Relaxed point defects in TiO2 (Pbcn)

Each is one defect in a periodic cell, named by the atoms that it adds and removes. Nearby atoms may have rearranged, and its site needn't be the most stable one. Unless it was free, the lattice is the bulk crystal's, which may come from another functional.

Na in place of one Ti atom (NaO64Ti31, charge -2, atomic moments summing to 0.8 μB), loosely relaxed in HSE06:
96
Lattice="9.0906 -5.5134 0 9.0906 5.5134 0 0 -5.5134 9.7876" pbc="T T T"
O 10.461 -3.297 0.317
O 1.095 -0.779 0.311
O 5.784 -3.408 0.401
O 10.136 -0.674 0.394
O 5.548 -0.644 0.394
O 14.686 -0.638 0.405
O 5.774 2.081 0.394
O 10.333 2.061 0.394
Na 9.038 -4.582 1.238
Ti 2.267 -1.808 1.211
Ti 11.428 -1.751 1.198
Ti 15.9 -1.803 1.23
Ti 4.566 0.931 1.216
Ti 9.079 0.958 1.234
Ti 13.654 0.976 1.227
Ti 6.836 -1.837 1.297
O 12.328 -3.421 1.961
O 3.485 -0.642 2.043
O 8.055 -0.622 2.052
O 12.623 -0.634 2.06
O 7.844 2.072 2.052
O 12.404 2.091 2.06
O 7.706 -3.237 2.169
O 17.065 -0.788 2.151
O 5.579 -4.85 2.844
O 1.227 -2.134 2.838
O 10.325 -2.104 2.822
O 14.831 -2.128 2.847
O 10.138 0.644 2.84
O 5.56 0.683 2.837
O 5.703 -2.046 2.872
O 10.215 -4.961 3.068
Ti 9.106 -6.441 3.62
Ti 11.319 -3.721 3.641
Ti 6.823 -3.695 3.66
Ti 9.101 -0.983 3.662
Ti 13.64 -0.966 3.685
Ti 4.495 -0.92 3.686
Ti 6.823 1.814 3.69
Ti 11.357 1.795 3.672
O 8.044 -4.855 4.522
O 12.608 -4.828 4.503
O 3.277 -2.08 4.494
O 7.854 -2.079 4.518
O 12.416 -2.071 4.505
O 16.933 -2.118 4.513
O 8.053 0.659 4.481
O 12.604 0.671 4.497
O 5.598 -6.148 5.29
O 1.237 -3.42 5.296
O 5.762 -3.381 5.324
O 10.316 -3.4 5.299
O 14.871 -3.399 5.293
O 10.14 -0.652 5.26
O 5.575 -0.635 5.293
O 10.092 -6.195 5.37
Ti 6.849 -7.312 6.104
Ti 11.349 -7.281 6.112
Ti 4.596 -4.565 6.09
Ti 9.095 -4.544 6.108
Ti 13.628 -4.537 6.113
Ti 6.815 -1.77 6.121
Ti 11.359 -1.779 6.14
Ti 9.081 0.949 6.11
O 12.589 -6.153 6.937
O 3.349 -3.383 6.902
O 12.397 -3.4 6.935
O 16.957 -3.404 6.917
O 8.082 -0.679 6.872
O 12.594 -0.64 6.947
O 8.043 -6.172 6.972
O 7.856 -3.419 6.953
O 5.776 -7.593 7.718
O 1.065 -4.864 7.707
O 10.127 -4.865 7.748
O 5.584 -4.848 7.74
O 14.657 -4.84 7.714
O 10.331 -2.116 7.715
O 10.337 -7.637 7.767
O 5.8 -2.089 7.753
Ti 2.357 -3.749 8.444
Ti 4.57 -6.5 8.57
Ti 9.085 -6.489 8.569
Ti 13.666 -6.435 8.551
Ti 6.829 -3.718 8.562
Ti 11.357 -3.712 8.554
Ti 15.94 -3.734 8.574
Ti 9.077 -0.938 8.614
O 17.049 -4.964 9.155
O 7.887 -7.644 9.411
O 12.473 -7.573 9.364
O 8.052 -4.876 9.393
O 3.49 -4.849 9.371
O 12.602 -4.849 9.394
O 7.858 -2.135 9.401
O 12.422 -2.129 9.383
